Relaxed structures: In0.875Al0.125P0.75Sb0.25/InAs on InAs(001)

Each layer is strained to the substrate's lattice, and an alloy is one quasirandom cell.

Bulk In0.875Al0.125P0.75Sb0.25, strained in its (001) plane (2 Al, 14 In, 12 P and 4 Sb atoms), relaxed in r2SCAN+rVV10:
32
Lattice="8.6069 0 0 0 8.6069 0 0 0 11.751" pbc="T T T"
In 0.094 8.562 0.547
In 0.119 4.331 0.608
Al 4.141 4.316 0.597
In 4.196 8.591 0.607
P 2.231 4.343 2.039
Sb 6.364 4.324 2.083
P 2.119 8.571 2.116
Sb 6.478 8.585 2.18
In 2.079 2.187 3.474
In 2.158 6.42 3.594
In 6.627 2.185 3.793
In 6.445 6.424 3.887
P 0.126 2.198 5.19
Sb 4.262 2.173 5.201
P 0.076 6.432 5.156
P 4.222 6.419 5.173
In 0.126 8.601 6.57
In 0.028 4.342 6.674
In 4.163 8.456 6.678
In 4.302 4.443 6.79
P 2.135 4.324 8.127
P 6.484 4.433 8.2
Sb 6.462 8.503 8.226
P 2.126 8.586 8.164
In 2.159 2.174 9.517
In 2.138 6.43 9.551
In 6.423 2.304 9.668
Al 6.449 6.295 9.706
P 8.548 6.415 10.89
P 0.046 2.171 10.97
P 4.335 6.326 10.983
P 4.226 2.272 11.059

A superlattice of the two layers (3 Al, 24 As, 45 In, 17 P and 7 Sb atoms), relaxed in r2SCAN:
96
Lattice="8.6069 0 0 0 8.6069 0 0 0 35.8926" pbc="T T T"
In 0.111 4.342 0.605
In 0.137 8.572 0.615
In 4.149 0.011 0.692
Al 4.123 4.308 0.658
P 2.204 4.331 2.082
Sb 6.367 4.339 2.102
P 2.111 8.591 2.227
Sb 6.481 8.581 2.197
In 2.067 2.206 3.555
In 2.152 6.41 3.645
In 6.634 2.187 3.804
In 6.446 6.432 3.917
P 0.105 2.204 5.24
Sb 4.281 2.18 5.231
P 0.067 6.43 5.196
P 4.226 6.417 5.205
In 0.117 8.6 6.603
In 0.018 4.345 6.713
In 4.166 8.46 6.701
In 4.306 4.444 6.821
P 2.135 4.323 8.147
P 6.481 4.433 8.231
P 2.127 8.589 8.181
Sb 6.458 8.503 8.259
In 2.159 2.175 9.536
In 2.142 6.431 9.562
In 6.425 2.308 9.694
Al 6.448 6.291 9.728
P 8.551 6.409 10.897
P 0.05 2.174 10.99
P 4.335 6.32 10.993
P 4.225 2.274 11.074
In 0.087 8.556 12.296
In 0.134 4.336 12.377
Al 4.136 4.317 12.36
In 4.203 8.587 12.352
P 2.241 4.345 13.82
Sb 6.364 4.325 13.825
P 2.123 8.557 13.84
Sb 6.477 8.579 13.929
In 2.089 2.151 15.203
In 2.176 6.448 15.358
In 6.622 2.188 15.528
In 6.446 6.415 15.631
Sb 4.26 2.144 16.938
P 0.135 2.164 16.896
P 0.076 6.435 16.894
P 4.243 6.451 16.942
In 0.07 4.308 18.347
In 0.061 8.595 18.315
In 4.267 4.426 18.487
In 4.274 8.471 18.489
As 6.506 4.324 19.872
As 6.513 8.579 19.87
As 2.127 4.328 19.983
As 2.117 8.575 19.965
In 2.155 2.144 21.442
In 6.469 2.148 21.375
In 6.508 6.452 21.428
In 2.118 6.456 21.505
As 4.328 2.149 22.924
As 8.598 2.15 22.938
As 4.331 6.454 22.932
As 8.595 6.452 23.015
In 4.314 0 24.451
In 8.603 0.019 24.481
In 4.313 4.3 24.454
In 8.604 4.281 24.484
As 2.16 0.004 25.977
As 6.452 0.005 25.981
As 2.159 4.297 25.985
As 6.453 4.297 25.988
In 2.148 2.147 27.508
In 6.456 2.147 27.496
In 2.146 6.459 27.5
In 6.457 6.459 27.489
As 4.311 2.148 29.002
As 8.595 2.14 29.026
As 4.31 6.46 29.003
As 8.594 6.469 29.024
In 4.318 0.005 30.517
In 4.319 4.301 30.504
In 8.579 4.305 30.525
In 8.578 0.001 30.573
As 2.173 0.009 32.022
As 2.156 4.299 31.979
As 6.417 0.008 32.11
As 6.437 4.3 32.068
In 2.164 2.173 33.513
In 2.191 6.439 33.487
In 6.412 2.172 33.632
In 6.396 6.44 33.61
As 0.037 2.15 35.04
As 0.044 6.46 34.967
As 4.228 2.257 35.151
As 4.231 6.364 35.152
